Relaxed structures: WSi3 on amorphous HfSiO4

The learned potential PET-MAD made the oxide and the electrode by melting and quenching. DFT then relaxed the atoms toward forces of 0.1 eV/Å.

A periodic stack of oxide and electrode (Hf19O76Si82W21), relaxed in r2SCAN:
198
Lattice="10.5 0 0 0 10.5 0 0 0 28.2103" pbc="T T T"
O 5.477 2.977 0.225
O 1.537 9.525 0.274
Hf 7.951 6.456 0.386
O 3.77 0.813 0.522
O 4.165 8.453 0.531
O 9.296 2.964 0.863
O 8.684 10.417 1.258
O 3.974 4.683 1.414
O 6.576 5.245 1.431
Si 5.486 4.024 1.456
Hf 0.489 6.774 1.475
O 2.584 6.662 1.703
O 9.299 5.777 1.886
Si 1.46 9.749 1.858
Hf 9.495 1.652 2.178
Si 4.322 8.84 2.154
O 1.302 4.541 2.273
O 7.546 7.678 2.254
O 0.881 0.695 2.413
Si 2.781 5.204 2.434
O 0.319 8.661 2.371
O 5.558 9.857 2.386
O 2.89 9.51 2.544
Hf 7.471 9.631 2.691
O 5.737 3.241 2.834
O 4.659 7.477 2.956
O 7.714 1.459 3.206
Hf 7.39 6.034 3.516
O 0.751 6.574 3.571
O 10.359 2.593 3.762
Si 6.943 2.786 3.849
O 8.041 4.036 3.764
Hf 10.288 4.739 3.816
O 3.356 5.154 3.943
O 8.678 9.297 4.189
Hf 10.23 8.113 4.423
Hf 1.311 1.32 4.472
O 9.037 6.374 4.576
O 1.206 9.721 4.711
O 6.144 6.257 4.925
Hf 4.392 7.17 4.931
O 4.037 9.118 4.926
O 3.045 1.781 5.015
O 1.123 4.397 5.242
O 6.238 2.549 5.259
Si 2.608 4.987 5.502
O 2.736 6.546 5.881
Hf 4.573 2.31 6.338
O 3.64 4.084 6.311
O 0.54 0.778 6.397
Si 1.165 9.734 6.364
O 0.113 8.484 6.502
Si 4.118 9.523 6.478
O 4.849 0.385 6.752
O 4.937 8.149 6.949
O 2.575 9.579 7.082
Si 10.478 1.902 7.768
Si 8.716 3.56 8.061
Si 9.839 7.875 8.063
Si 5.96 7.785 8.303
Si 9.993 5.544 8.379
Si 1.946 2.483 8.853
Si 1.665 4.919 8.959
Si 9.017 0.705 9.09
Si 4.948 2.352 9.215
W 7.95 8.913 9.185
Si 6.603 0.485 9.377
Si 5.023 5.946 9.573
Si 1.237 7.66 9.599
Si 3.637 7.857 9.933
Si 10.266 3.46 10.01
Si 8.672 6.637 10.137
W 7.559 2.602 10.153
Si 10.337 9.517 10.239
Si 5.525 9.098 10.481
Si 7.133 4.965 10.723
W 0.709 1.276 10.937
Si 3.024 2.175 11.11
W 4.833 3.922 11.109
W 0.382 5.729 11.061
Si 2.863 5.468 11.214
Si 2.744 10.303 11.356
Si 7.518 8.258 11.542
W 8.473 0.156 11.591
W 5.178 0.884 11.564
W 5.052 6.959 11.97
W 2.123 7.934 12.058
W 9.22 3.127 12.216
Si 6.678 2.762 12.515
W 8.233 6.167 12.609
Si 0.33 9.828 12.787
W 1.963 3.724 12.856
Si 4.258 9.219 12.974
Si 10.39 7.373 13.068
Si 6.01 5.022 13.152
Si 4.12 2.618 13.291
Si 0.526 1.689 13.354
Si 10.355 4.953 13.438
Si 6.624 10.346 13.352
Si 3.201 5.934 13.605
Si 6.387 7.838 13.845
Si 8.551 1.373 13.914
W 8.656 8.934 13.92
W 7.763 3.958 14.532
W 5.932 1.764 14.724
Si 1.709 7.427 14.684
Si 2.164 2.694 15.077
W 10.225 3.19 15.307
W 5.145 6.25 15.306
W 9.767 6.268 15.34
W 10.384 0.265 15.365
Si 4.408 8.692 15.378
Si 5.243 3.874 15.638
Si 3.676 1.115 15.69
W 2.022 5.13 15.661
Si 7.702 7.698 15.842
Si 2.139 9.607 15.783
Si 8.119 1.409 16.215
Si 10.031 8.526 16.28
Si 5.884 10.301 16.281
Si 7.487 5.533 16.532
Si 1.079 6.887 17.236
Si 0.756 1.878 17.265
Si 8.277 3.492 17.31
Si 10.368 4.699 17.286
W 8.094 9.663 17.271
Si 3.781 5.105 17.384
Si 4.686 7.225 17.657
Si 3.056 1.702 17.9
Si 4.916 3.147 17.954
Si 1.778 9.068 18.035
Si 6.919 7.369 18.114
Si 10.299 10.465 18.108
Si 4.312 10.341 18.364
Si 6.558 0.598 18.67
Si 1.631 5.173 18.71
Si 6.869 2.87 19.209
Si 3.588 8.329 19.428
Si 7.505 9.08 19.627
Si 5.356 9.865 20.552
Hf 6.874 6.514 20.812
O 8.514 8.319 20.807
O 5.113 5.744 20.96
O 8.207 5.153 21.219
O 10.176 10.172 21.771
Si 9.54 8.718 22.026
O 9.157 2.805 22.224
O 0.151 7.564 22.177
O 1.738 2.112 22.44
Si 8.761 4.352 22.498
Hf 3.977 5.42 22.492
Hf 10.453 1.416 22.613
O 3.989 3.495 22.633
O 2.098 5.911 22.618
O 6.694 7.22 22.629
O 10.107 5.081 23.036
Si 0.628 6.323 23.102
Si 3.055 2.381 23.333
O 8.693 8.743 23.416
O 3.804 0.987 23.633
O 7.632 4.4 23.685
Si 7.148 8.313 23.689
O 6.223 9.617 23.671
O 6.444 2.072 24.154
O 4.64 6.064 24.248
O 10.475 1.046 24.522
Hf 5.377 0.561 24.666
O 0.644 6.761 24.685
O 2.645 3.035 24.782
Si 7.024 3.412 24.808
O 7.064 7.733 25.234
O 5.816 4.168 25.629
Si 4.839 5.442 25.698
Si 0.424 0.412 25.915
O 8.154 2.949 25.859
O 2.004 0.341 26.134
O 10.347 9.339 26.073
Si 2.359 3.691 26.202
O 5.024 9.266 26.197
O 3.253 5.109 26.26
O 7.456 10.144 26.334
O 0.78 3.842 26.413
Hf 0.711 7.504 26.436
Si 6.541 8.754 26.382
O 4.689 1.258 26.479
O 2.634 8 26.601
O 5.19 6.356 27.01
O 9.996 1.042 27.136
Hf 9.508 3.403 27.135
O 8.732 5.225 27.348
Hf 3.355 9.945 27.308
O 2.969 2.95 27.499
Hf 8.938 9.709 27.574
Si 4.274 2.048 27.823
O 7.19 8.225 27.799
O 1.316 6.208 27.862
Hf 3.391 6.685 27.941
O 9.709 7.757 28.123

A periodic stack of oxide and electrode (Hf19O76Si82W21), relaxed in r2SCAN:
198
Lattice="10.5 0 0 0 10.5 0 0 0 27.165" pbc="T T T"
O 5.247 3.627 0.053
Si 3.657 3.96 0.115
Si 6.391 6.58 0.122
O 3.233 8.191 0.129
O 7.257 5.19 0.163
Si 6.859 3.614 0.272
O 3.185 5.514 0.345
Si 2.828 9.754 0.265
O 7.328 7.825 0.494
O 10.458 5.8 0.771
O 6.697 0.035 0.893
Si 10.268 10.075 0.918
O 3.928 0.075 1.113
Si 3.632 6.907 1.084
O 1.436 10.086 1.148
O 5.225 6.66 1.271
O 3.198 3.167 1.471
O 7.472 3.058 1.66
O 9.605 8.841 1.672
Si 5.363 0.164 1.84
O 9.957 0.904 1.797
Hf 7.684 8.875 2.115
O 0.309 3.073 2.285
O 2.89 7.262 2.454
Hf 0.208 5.035 2.552
O 5.335 1.445 2.791
O 5.567 9.326 2.787
Hf 8.849 2.394 2.863
Hf 1.177 1.121 2.99
Si 3.184 3.613 3.015
O 2.171 4.844 3.189
O 8.025 0.245 3.36
O 7.573 7.511 3.5
O 9.159 4.324 3.727
O 2.736 2.223 3.783
O 4.605 3.861 3.784
O 0.452 6.578 3.942
O 1.416 10.028 4.037
O 4.848 6.756 4.271
O 10.348 1.651 4.426
Hf 2.6 6.736 4.366
Hf 4.73 1.774 4.631
O 7.697 2.389 4.689
Hf 5.108 8.928 4.744
Si 7.652 0.73 4.859
Si 7.562 7.208 5.088
O 3.742 0.169 5.181
O 6.143 0.322 5.232
Hf 5.026 5.168 5.397
O 7.199 5.625 5.428
O 3.388 8.277 5.408
Si 10.417 6.87 5.476
O 3.115 5.316 5.638
O 9.025 7.638 5.614
Hf 8.751 4.151 5.785
O 6.543 8.198 5.837
Hf 2.026 9.713 5.885
O 8.723 0.303 5.981
Si 10.047 1.272 6.033
O 1.13 7.792 5.984
O 10.214 5.406 6.122
O 5.255 3.053 6.176
O 0.761 0.506 6.706
O 9.653 2.671 6.71
Si 4.316 6.976 7.796
Si 5.269 2.999 7.86
Si 1.599 4.442 8.341
Si 5.639 5.183 8.54
Si 8.05 4.811 8.594
Si 3.276 10.218 8.582
Si 7.453 9.107 8.849
Si 2.299 6.671 8.879
Si 3.587 1.937 9.011
Si 6.957 2.041 9.194
Si 8.489 7.051 9.231
Si 5.185 8.664 9.164
Si 1.531 8.813 9.431
Si 10.361 3.924 9.742
Si 9.72 9.096 9.945
W 5.176 0.347 10.442
Si 10.196 1.603 10.41
Si 2.731 4.687 10.385
W 4.518 6.528 10.397
W 8.056 0.304 10.54
Si 6.816 5.54 10.814
W 8.262 3.454 10.875
Si 3.994 2.549 11.226
W 6.956 8.029 11.233
Si 9.663 6.886 11.266
Si 1.095 8.428 11.631
Si 4.526 8.814 11.639
Si 6.555 1.918 11.869
Si 0.735 0.358 12.22
Si 3.147 0.639 12.156
Si 4.582 4.704 12.16
Si 3.131 7.001 12.424
Si 10.053 3.966 12.511
Si 1.803 4.474 12.552
W 9.312 9.09 12.653
W 9.132 1.533 12.899
Si 6.679 3.985 12.941
W 6.695 10.164 12.907
W 8.287 5.864 13.053
W 0.754 6.712 13.364
Si 4.557 0.425 13.947
W 4.886 8.101 13.993
Si 7.367 8.1 14.184
Si 0.753 1.358 14.433
Si 8.631 3.655 14.424
W 3.448 5.34 14.36
Si 2.553 2.909 14.487
W 6.67 1.933 14.616
Si 0.274 8.981 14.61
Si 5.995 5.961 14.715
Si 2.49 7.763 14.778
Si 8.404 10.439 14.834
Si 4.903 3.522 14.996
Si 9.364 6.888 14.999
Si 3.705 9.53 15.604
Si 1.265 5.849 15.756
W 9.479 1.9 16.121
W 6.227 9.792 16.057
W 3.896 1.46 16.163
W 1.388 10.158 16.428
Si 1.411 2.213 16.578
Si 7.53 3.451 16.606
W 4.322 7.054 16.673
W 2.934 4.164 16.834
Si 6.92 5.741 17.026
Si 6.167 1.563 17.115
Si 10.422 4.223 17.085
Si 1.938 7.752 17.199
Si 9.247 6.48 17.291
Si 8.452 10.324 17.361
Si 10.117 8.753 17.83
Si 6.27 8.074 17.993
W 3.863 9.589 18.007
Si 0.032 1.133 18.274
Si 4.917 5.103 18.292
Si 4.562 2.744 18.419
Si 2.56 6.106 18.698
W 2.413 1.617 18.782
Si 6.502 10.182 18.845
Si 1.405 4.077 18.92
Si 1.417 9.635 19.07
Si 4.534 7.198 19.455
Si 4.592 0.527 19.955
O 9.19 3.822 20.283
Si 3.323 9.001 20.501
O 9.241 6.573 20.62
O 2.18 1.91 20.879
O 10.167 0.915 21.009
Si 8.576 5.097 21.032
Hf 0.203 2.808 21.121
O 6.981 5.098 21.144
O 3.916 3.743 21.747
O 7.745 0.342 21.86
O 6.126 2.415 22.227
Si 2.903 2.607 22.181
Si 9.84 6.781 22.152
Si 9.232 0.764 22.309
O 0.907 7.044 22.366
Hf 5.703 4.353 22.46
O 9.377 5.202 22.538
O 1.489 3.385 22.727
Si 6.55 0.978 22.758
O 9.313 2.386 22.788
O 8.98 7.863 22.977
O 5.408 10.388 22.977
O 3.27 1.639 23.422
O 9.82 10.35 23.46
O 4.54 5.675 23.579
O 6.539 7.367 23.595
O 2 9.515 23.644
O 6.969 4.314 24.027
Hf 1.995 7.476 23.966
O 7.341 1.333 24.206
Si 7.958 7.822 24.243
Hf 3.854 10.324 24.194
Si 5.18 6.927 24.347
O 4.005 8.089 24.296
Hf 8.388 3.193 24.495
Hf 1.341 3.518 24.781
O 1.495 5.679 24.887
Hf 0.56 10.271 24.945
O 7.688 9.207 25.025
O 0.572 1.757 25.057
O 9.964 4.223 25.348
O 8.585 6.755 25.292
O 0.649 8.043 25.361
O 5.195 0.142 25.676
O 5.572 6.678 25.9
Hf 7.053 0.288 25.956
O 2.87 3.393 26.016
Hf 10.321 6.2 26.007
O 2.518 10.355 25.98
O 7.542 2.593 26.333
O 9.776 10.269 26.581

A periodic stack of oxide and electrode (Hf19O76Si82W21), relaxed in r2SCAN:
198
Lattice="10.5 0 0 0 10.5 0 0 0 27.1422" pbc="T T T"
Si 1.884 6.943 0.072
O 6.355 0.864 0.172
Hf 5.956 2.927 0.33
O 9.029 7.998 0.284
O 4.134 10.139 0.267
O 5.599 6.462 0.41
O 9.304 0.445 0.5
O 6.393 8.879 0.739
O 1.9 8.337 0.921
O 4.253 4.201 1.047
Si 5.559 10.236 1.059
Hf 2.366 10.464 1.311
O 9.172 5.8 1.482
O 2.21 5.959 1.466
Si 5.875 7.542 1.573
O 0.327 3.567 1.722
O 2.811 1.756 1.88
Hf 2.247 3.704 1.86
O 6.848 3.845 1.926
Si 9.458 0.559 2.126
O 4.506 7.94 2.332
O 0.577 0.314 2.503
O 7.065 7.142 2.527
O 5.454 0.043 2.606
O 8.719 9.713 2.635
O 8.919 1.946 2.723
Hf 9.138 3.973 2.664
Hf 8.89 7.772 2.659
Hf 2.468 7.378 2.893
O 2.728 9.464 3.132
Si 6.136 4.093 3.407
O 0.519 7.689 3.405
O 5.212 5.431 3.478
O 5.279 2.772 3.733
O 2.378 4.1 3.755
O 10.063 4.934 4.102
Hf 4.774 9.448 4.129
O 7.467 4.311 4.323
Hf 1.566 0.261 4.404
O 3.319 6.811 4.565
O 8.865 7.856 4.638
Si 4.901 6.379 4.805
O 5.627 7.823 4.835
O 3.521 0.402 4.939
O 1.178 2.067 4.908
Si 10.431 7.989 4.976
Si 2.046 3.426 5.203
O 6.138 10.461 5.29
O 0.506 9.439 5.383
Hf 4.918 1.915 5.49
Si 10.362 5.249 5.682
O 0.398 6.786 5.915
O 3.412 3.07 5.962
O 1.123 4.353 6.141
O 5.432 5.515 6.056
O 6.471 2.727 6.316
Hf 7.125 4.537 6.454
O 9.036 5.002 6.525
Si 6.767 10.068 6.826
Si 3.37 8.838 7.513
Si 4.758 0.171 7.893
Si 8.493 0.855 7.873
Si 6.885 7.864 8.123
Si 0.222 1.128 8.502
Si 1.45 9.612 8.64
Si 7.928 2.985 8.78
Si 3.642 1.837 8.991
Si 4.712 7.66 9.06
Si 1.598 2.943 9.199
Si 10.121 8.133 9.261
Si 8.274 9.559 9.429
Si 5.617 3.072 9.479
Si 1.7 5.148 9.869
Si 7.86 6.45 9.956
W 3.624 9.876 10.065
Si 5.788 0.619 10.266
Si 4.039 5.843 10.297
Si 9.377 4.05 10.439
Si 9.464 1.141 10.583
Si 6.257 4.915 10.765
Si 1.363 8.448 10.827
W 6.409 8.59 10.801
W 10.209 6.344 10.986
Si 2.535 1.218 11.315
W 7.27 2.506 11.35
W 1.146 3.325 11.719
W 9.452 9.306 11.716
Si 7.268 0.047 11.941
Si 4.133 8.224 11.965
W 2.381 6.455 12.169
Si 8.102 6.972 12.349
Si 9.349 2.966 12.539
W 4.685 0.101 12.606
Si 0.371 0.925 12.647
W 5.375 6.25 12.699
W 2.153 9.605 12.845
Si 6.648 4.232 13.088
Si 3.64 4.395 13.075
Si 0.373 7.665 13.134
W 3.053 1.983 13.634
Si 5.589 2.246 13.638
Si 1.032 5.018 13.673
W 7.079 8.722 13.749
W 8.223 1.123 13.883
Si 9.408 9.562 14.291
Si 2.821 7.576 14.374
W 0.346 2.699 14.568
Si 8.511 3.7 14.681
W 7.495 5.995 14.712
Si 5.835 0.08 14.941
Si 1.264 0.445 14.942
Si 5.142 7.291 15.041
Si 2.553 3.888 15.245
Si 10.099 5.968 15.301
W 3.464 10 15.33
W 0.772 8.489 15.482
Si 8.629 7.883 15.741
Si 4.314 1.929 15.878
W 6.778 2.304 16.033
Si 9.253 1.654 16.222
W 7.746 10.108 16.464
Si 6.612 4.63 16.689
Si 1.11 2.902 17.017
W 9.328 4.048 17.002
Si 5.363 9.231 16.955
Si 2.623 1.075 17.248
W 6.622 7.021 17.203
Si 10.121 10.059 17.16
Si 2.695 8.431 17.252
Si 2.758 4.789 17.388
Si 4.234 6.628 17.441
Si 0.027 7.626 17.641
Si 0.657 5.494 18.023
Si 6.208 0.771 18.131
Si 8.354 8.189 18.399
Si 7.327 2.974 18.522
Si 7.59 5.303 18.84
Si 9.581 2.526 19.034
Si 2.303 10.092 19.014
Si 8.184 10.325 19.118
Si 0.035 0.401 19.285
Si 9.741 4.737 19.686
O 3.466 0.093 20.256
O 4.748 2.713 20.415
Si 3.522 1.716 20.62
O 2.034 2.289 20.672
O 3.075 8.289 20.889
O 7.326 2.215 21.616
O 1.641 6.031 21.725
Si 2.935 6.976 21.749
O 4.314 6.106 21.773
Hf 5.613 2.747 22.235
O 3.821 1.35 22.275
Hf 3.632 9.688 22.304
O 10.02 1.346 22.43
Hf 1.338 1.837 22.487
O 5.454 9.059 22.794
O 7.967 9.736 22.795
O 1.037 3.713 22.927
O 6.421 4.784 22.898
O 1.701 10.253 22.949
Hf 8.201 1.17 23.002
Si 0.995 5.283 23.026
Si 4.956 5.454 23.1
O 4.161 4.001 23.312
O 10.021 5.844 23.323
O 2.851 7.763 23.252
Si 6.892 8.771 23.496
O 7.334 7.232 23.584
O 6.038 1.458 23.801
Hf 8.23 5.49 23.975
O 8.442 3.379 24.134
O 2.069 5.551 24.292
O 4.599 6.414 24.371
O 3.696 10.056 24.546
O 1.882 1.875 24.628
Si 3.018 6.848 24.672
Hf 1.619 9.841 24.89
O 8.387 1.039 25.135
Hf 3.479 3.385 25.126
O 6.8 9.358 25.101
O 10.21 9.447 25.203
Hf 5.299 0.346 25.279
Si 8.67 2.595 25.534
O 2.183 7.952 25.6
O 8.546 5.815 25.891
O 10.192 2.684 26.046
O 5.214 4.403 25.971
O 4.517 2.034 26.088
Si 1.171 2.135 26.112
Hf 8.64 9.709 26.3
O 3.234 6.144 26.429
O 7.668 3.154 26.641
O 1.446 0.598 26.666
O 2.108 3.312 26.697
O 0.473 6.345 26.708
Si 4.55 5.372 27.103
Si 9.402 6.416 27.124

A periodic stack of oxide and electrode (Hf19O76Si82W21), relaxed in r2SCAN:
198
Lattice="10.5 0 0 0 10.5 0 0 0 27.6214" pbc="T T T"
Si 9.164 8.843 0.248
O 2.299 3.14 0.362
O 8.883 10.45 0.485
Hf 7.885 4.015 0.556
O 1.547 0.38 0.693
O 5.752 7.393 0.866
Hf 0.5 4.314 1.042
O 4.625 1.707 1.09
O 2.77 7.924 1.07
O 7.489 2.132 1.623
O 9.196 7.986 1.609
Hf 5.022 9.189 1.614
Si 7.972 0.565 1.655
Hf 2.492 1.711 1.748
O 6.041 4.343 1.893
O 9.174 4.959 1.944
O 6.629 10.225 1.974
O 0.929 6.252 2.306
O 0.723 2.688 2.355
Si 2.265 7.164 2.396
O 3.514 10.29 2.479
Hf 5.57 6.1 2.754
Hf 5.643 2.523 2.851
O 8.939 0.392 2.995
Hf 9.44 6.646 3.049
O 3.465 6.289 3.053
O 3.653 2.965 3.169
O 5.129 8.213 3.33
O 7.426 6.57 3.351
O 2.038 8.397 3.548
Si 2.686 9.913 3.807
O 1.889 0.845 3.906
Hf 10.466 1.922 4.129
O 5.059 1.174 4.319
O 9.022 8.366 4.281
Si 8.811 9.973 4.393
O 6.384 3.447 4.504
O 8.819 2.746 4.634
O 5.413 6.234 4.8
O 7.226 9.947 4.848
O 9.961 5.618 5.002
Hf 3.829 7.487 5.034
Hf 6.965 7.762 5.04
Hf 3.219 2.412 5.061
O 1.251 3.157 5.059
O 9.953 0.256 5.187
O 3.506 9.639 5.154
Si 7.553 3.118 5.569
O 2.26 6.604 5.813
Hf 5.486 0.038 5.943
O 3.395 4.235 5.9
O 5.359 8.46 6.064
Hf 1.356 4.931 6.23
Si 9.007 5.649 6.357
O 7.952 6.837 6.411
O 8.125 4.297 6.532
O 4.212 1.55 6.645
O 7.088 1.887 6.583
Si 1.274 0.076 7.53
Si 4.033 4.597 7.516
O 10.223 5.788 7.485
Si 7.707 9.636 7.905
Si 9.923 9.166 8.018
Si 3.999 2.384 8.163
Si 1.473 2.481 8.177
Si 7.357 1.466 8.306
Si 0.088 7.103 8.815
Si 4.444 6.473 8.947
Si 2.117 4.847 9.026
Si 2.655 9.302 8.991
Si 6.181 8.233 9.26
Si 4.829 10.181 9.262
Si 9.415 2.297 9.736
Si 6.058 4.678 9.738
Si 1.592 0.75 9.96
W 5.547 1.968 10.05
Si 7.985 6.04 10.2
W 2.286 7.129 10.212
W 8.47 8.609 10.384
Si 9.982 0.044 10.528
W 1.104 3.165 10.793
Si 7.51 0.498 10.905
W 3.839 4.705 10.859
Si 4.179 8.592 10.929
Si 9.487 4.459 11.047
Si 3.374 2.225 11.13
Si 0.175 7.672 11.322
Si 7.259 3.205 11.407
Si 6.354 7.87 11.799
Si 1.99 9.28 11.878
Si 5.291 0.441 11.992
Si 1.774 5.479 12.16
W 6.185 5.425 12.26
W 9.117 1.875 12.404
Si 1.111 1.404 12.525
Si 5.143 3.059 12.626
W 8.667 6.845 12.559
Si 3.821 6.703 12.737
W 10.174 9.721 12.962
W 7.258 9.83 13.147
W 0.052 4.083 13.272
W 4.276 9.169 13.338
W 2.75 3.187 13.399
Si 8.081 4.54 13.556
Si 6.904 1.803 13.784
Si 0.438 7.328 13.907
Si 4.635 4.858 14.183
Si 3.364 0.965 14.317
W 6.223 7.175 14.331
Si 1.806 9.569 14.47
Si 8.511 8.144 14.635
W 2.268 5.752 14.747
Si 8.797 0.367 14.882
W 0.624 1.468 14.921
W 8.547 2.84 15.331
W 9.669 5.825 15.355
Si 3.804 7.683 15.379
Si 6.262 9.527 15.557
Si 0.852 3.886 15.663
Si 7.254 5.007 15.852
Si 3.49 3.81 15.982
W 10.282 9.091 15.969
Si 2.656 1.721 16.428
W 5.003 5.738 16.445
Si 7.111 1.417 16.847
W 7.697 7.466 17.033
Si 4.344 9.514 17.045
Si 10.286 2.228 17.197
Si 2.426 6.362 17.233
Si 1.902 8.671 17.215
Si 8.2 9.858 17.281
Si 9.271 4.353 17.385
Si 10.492 6.888 17.459
Si 5.416 7.704 18.029
Si 10.33 0.09 18.157
Si 7.207 5.329 18.308
Si 3.513 0.749 18.366
Si 5.189 4.225 18.514
Si 5.578 1.922 18.769
Si 3.965 6.144 19.025
Si 9.171 7.754 19.147
Si 1.87 9.718 19.309
Si 10.156 9.623 20.302
O 0.628 4.815 20.531
O 8.96 6.701 20.647
O 3.002 3.447 20.826
O 8.648 4.045 21.012
O 7.154 9.524 20.955
Si 9.69 5.269 21.135
Hf 4.74 2.57 21.266
Si 1.892 4.398 21.504
O 7.857 1.625 21.724
Si 6.907 0.31 21.902
O 6.2 3.664 21.907
O 5.337 0.769 21.981
Si 7.748 3.207 22.07
O 2.527 5.788 22.067
Hf 8.078 8.23 22.221
O 9.967 5.545 22.678
O 1.357 3.546 22.789
O 2.651 8.334 22.846
O 6.542 7.331 23.124
Si 2.598 6.796 23.325
O 7.584 10.031 23.272
O 2.321 1.197 23.513
O 3.922 3.21 23.546
O 8.265 3.561 23.578
O 9.429 7.859 23.657
Si 2.33 2.775 23.825
Hf 3.153 9.94 23.864
Si 10.121 6.439 24.001
O 4.064 6.511 24.064
O 1.246 6.544 24.274
Si 5.665 6.636 24.296
O 6.339 1.774 24.393
O 6.355 5.112 24.429
O 4.98 9.726 24.538
Si 7.911 4.505 24.84
Hf 6.623 0.032 25.027
O 9.1 5.606 25.048
Hf 5.194 3.278 25.104
O 1.917 3.264 25.318
O 2.257 9.478 25.458
O 5.923 7.263 25.783
O 4.239 1.78 26.082
O 7.331 3.647 26.117
O 4.048 4.44 26.32
Si 2.503 4.077 26.616
O 6.377 0.552 26.971
O 7.823 8.421 26.992
O 0.057 8.661 27.112
O 1.494 5.236 27.152
Si 6.759 7.185 27.172
Si 4.833 0.917 27.281
Hf 1.931 9.261 27.341
O 7.523 5.844 27.507
O 4.101 9.96 27.523
O 9.663 3.473 27.574
